Relaxed structures from a DFT study of B on Ga's site next to interstitial H in GaAs (F-43m)

They can include metastable forms, forms that only their symmetry keeps from distorting, and reference structures, such as a clean host or a free molecule. Many lattices were held, and may come from another functional. Learned potentials proposed many of the starting structures, and made any amorphous part.

A supercell with the defect (108 As, 1 B, 107 Ga and 1 H atoms, charge +1), relaxed in r2SCAN:
217
Lattice="0 0 -17.0037 17.0042 0 0 0 -17.0043 0" pbc="T T T"
Ga 8.501 -14.174 -17.002
Ga 11.358 -11.357 -17.001
Ga 14.165 -8.493 -16.997
Ga 0.001 -5.67 -17
Ga 11.351 -5.652 -17.001
Ga 5.647 -5.647 -17.002
Ga 2.782 -2.785 -16.983
Ga 8.499 -2.835 -17.002
Ga 14.224 -2.801 -17.001
Ga 5.672 -0.008 -16.996
Ga 11.325 -0.004 -17
Ga 14.176 -14.196 -16.917
B -0.001 -0.093 -16.909
As 1.244 -15.771 -15.73
As 15.738 -1.32 -15.684
As 7.084 -15.588 -15.586
As 12.733 -15.605 -15.558
As 4.195 -12.804 -15.604
As 9.921 -12.757 -15.589
As 15.6 -12.75 -15.577
As 1.418 -9.921 -15.587
As 7.073 -9.933 -15.592
As 12.755 -9.921 -15.587
As 4.251 -7.086 -15.587
As 9.924 -7.081 -15.59
As 15.587 -7.084 -15.585
As 1.42 -4.258 -15.583
As 7.083 -4.251 -15.586
As 12.785 -4.223 -15.589
As 4.252 -1.42 -15.584
As 9.917 -1.42 -15.584
Ga 5.652 -14.178 -14.178
Ga 11.322 -14.168 -14.153
Ga 16.995 -14.24 -14.215
Ga 2.827 -11.353 -14.175
Ga 8.5 -11.339 -14.173
Ga 14.168 -11.331 -14.164
Ga 0 -8.501 -14.17
Ga 5.669 -8.507 -14.173
Ga 11.334 -8.502 -14.17
Ga 2.84 -5.673 -14.166
Ga 8.503 -5.67 -14.17
Ga 14.172 -5.664 -14.169
Ga 0.023 -2.817 -14.187
Ga 5.669 -2.839 -14.165
Ga 11.343 -2.835 -14.17
Ga 2.783 -0.021 -14.218
Ga 8.499 -0.003 -14.169
Ga 14.224 -0.004 -14.202
As 4.211 -15.6 -12.793
As 1.407 -12.798 -12.793
As 7.077 -12.759 -12.763
As 12.753 -12.753 -12.753
As 4.246 -9.926 -12.761
As 9.917 -9.92 -12.756
As 15.589 -9.919 -12.754
As 1.417 -7.085 -12.755
As 7.084 -7.087 -12.755
As 12.754 -7.084 -12.755
As 4.252 -4.253 -12.751
As 9.921 -4.25 -12.755
As 15.589 -4.227 -12.777
As 7.083 -1.418 -12.753
As 12.785 -1.417 -12.782
As 9.915 -15.591 -12.75
As 15.585 -15.591 -12.747
As 1.42 -1.422 -12.746
Ga 0.002 -11.358 -11.361
Ga 0.003 -5.651 -11.353
Ga 5.647 -0.002 -11.358
Ga 11.352 -0.003 -11.353
Ga 2.834 -14.176 -11.349
Ga 8.496 -14.172 -11.339
Ga 14.166 -14.17 -11.334
Ga 5.669 -11.337 -11.343
Ga 11.334 -11.335 -11.337
Ga 2.836 -8.504 -11.341
Ga 8.502 -8.502 -11.337
Ga 14.171 -8.5 -11.337
Ga 5.67 -5.67 -11.334
Ga 11.336 -5.668 -11.336
Ga 2.84 -2.838 -11.331
Ga 8.503 -2.834 -11.334
Ga 14.172 -2.835 -11.34
Ga 0.001 -0.004 -11.334
As 1.419 -15.588 -9.923
As 7.079 -15.593 -9.931
As 12.751 -15.588 -9.921
As 4.251 -12.756 -9.929
As 9.916 -12.754 -9.923
As 15.587 -12.753 -9.924
As 1.415 -9.926 -9.933
As 7.084 -9.92 -9.922
As 12.752 -9.918 -9.921
As 4.249 -7.085 -9.919
As 9.918 -7.085 -9.92
As 15.588 -7.072 -9.932
As 1.417 -4.25 -9.919
As 7.084 -4.25 -9.917
As 12.754 -4.249 -9.92
As 4.252 -1.417 -9.919
As 9.924 -1.415 -9.923
As 15.587 -1.419 -9.921
Ga 0.005 -14.166 -8.515
Ga 5.68 -14.167 -8.516
Ga 11.33 -14.173 -8.505
Ga 2.842 -11.329 -8.516
Ga 8.504 -11.334 -8.505
Ga 14.17 -11.337 -8.509
Ga 0.008 -8.484 -8.52
Ga 5.671 -8.499 -8.505
Ga 11.336 -8.501 -8.503
Ga 2.836 -5.664 -8.5
Ga 8.502 -5.667 -8.502
Ga 14.171 -5.667 -8.504
Ga 0 -2.834 -8.504
Ga 5.669 -2.832 -8.497
Ga 11.334 -2.834 -8.502
Ga 2.833 -0.002 -8.507
Ga 8.5 -0.002 -8.498
Ga 14.165 -0.007 -8.512
As 4.268 -15.594 -7.103
As 9.928 -15.591 -7.075
As 15.587 -15.586 -7.102
As 7.09 -12.754 -7.088
As 12.75 -12.754 -7.087
As 1.422 -12.748 -7.097
As 4.253 -9.916 -7.088
As 9.92 -9.919 -7.086
As 15.581 -9.896 -7.108
As 1.415 -7.071 -7.079
As 7.084 -7.082 -7.085
As 12.752 -7.083 -7.086
As 4.247 -4.243 -7.078
As 9.917 -4.248 -7.084
As 15.589 -4.25 -7.085
As 1.418 -1.417 -7.085
As 7.073 -1.412 -7.071
As 12.755 -1.416 -7.084
Ga 2.881 -14.153 -5.714
Ga 8.505 -14.173 -5.668
Ga 14.161 -14.194 -5.691
Ga 0.016 -11.291 -5.713
Ga 5.68 -11.328 -5.676
Ga 11.333 -11.338 -5.667
Ga 2.842 -8.489 -5.675
Ga 8.504 -8.499 -5.67
Ga 14.17 -8.495 -5.667
Ga 5.67 -5.662 -5.667
Ga 11.334 -5.666 -5.669
Ga 2.827 -2.83 -5.651
Ga 8.5 -2.831 -5.666
Ga 14.168 -2.84 -5.673
Ga 16.986 -0.002 -5.694
Ga 0.002 -5.643 -5.646
Ga 5.644 -0.002 -5.638
Ga 11.358 -0.003 -5.648
As 1.464 -15.606 -4.305
As 4.262 -12.747 -4.258
As 15.548 -12.701 -4.304
As 1.421 -9.907 -4.257
As 7.09 -9.916 -4.251
As 9.917 -7.081 -4.25
As 15.587 -7.08 -4.251
As 12.753 -4.251 -4.251
As 15.601 -1.426 -4.255
As 7.085 -15.589 -4.249
As 12.797 -15.594 -4.208
As 9.924 -12.758 -4.246
As 12.75 -9.918 -4.25
As 4.251 -7.075 -4.248
As 1.407 -4.211 -4.206
As 7.078 -4.242 -4.245
As 4.195 -1.401 -4.201
As 9.921 -1.415 -4.247
Ga 0.288 -13.863 -3.146
Ga 2.879 -11.291 -2.852
Ga 5.674 -14.167 -2.838
Ga 11.343 -14.177 -2.827
Ga 8.505 -11.336 -2.831
Ga 14.161 -11.314 -2.809
Ga 0.005 -8.489 -2.838
Ga 5.68 -8.489 -2.837
Ga 11.33 -8.499 -2.831
Ga 2.833 -5.655 -2.828
Ga 8.496 -5.665 -2.832
Ga 14.166 -5.669 -2.834
Ga 5.652 -2.826 -2.826
Ga 11.324 -2.849 -2.836
Ga 16.995 -2.787 -2.764
Ga 14.179 -0.082 -2.811
Ga 8.501 -0.002 -2.83
Ga 2.773 -16.996 -2.737
H 16.569 -15.099 -1.866
As 4.259 -15.589 -1.415
As 9.92 -15.589 -1.416
As 7.085 -12.756 -1.416
As 12.798 -12.798 -1.409
As 1.463 -12.701 -1.401
As 4.267 -9.903 -1.412
As 9.928 -9.93 -1.413
As 15.587 -9.903 -1.418
As 1.419 -7.082 -1.417
As 7.079 -7.073 -1.411
As 12.751 -7.083 -1.416
As 9.915 -4.254 -1.413
As 15.585 -4.257 -1.414
As 4.211 -4.211 -1.404
As 7.084 -1.418 -1.416
As 12.736 -1.443 -1.401
As 1.244 -1.272 -1.233
As 15.59 -15.959 -1.042
Ga 2.772 -14.267 -0.009
Ga 5.644 -11.367 0.001
Ga 16.986 -11.312 0.001
Ga 2.832 -8.498 0.001
Ga 8.5 -8.506 0.001
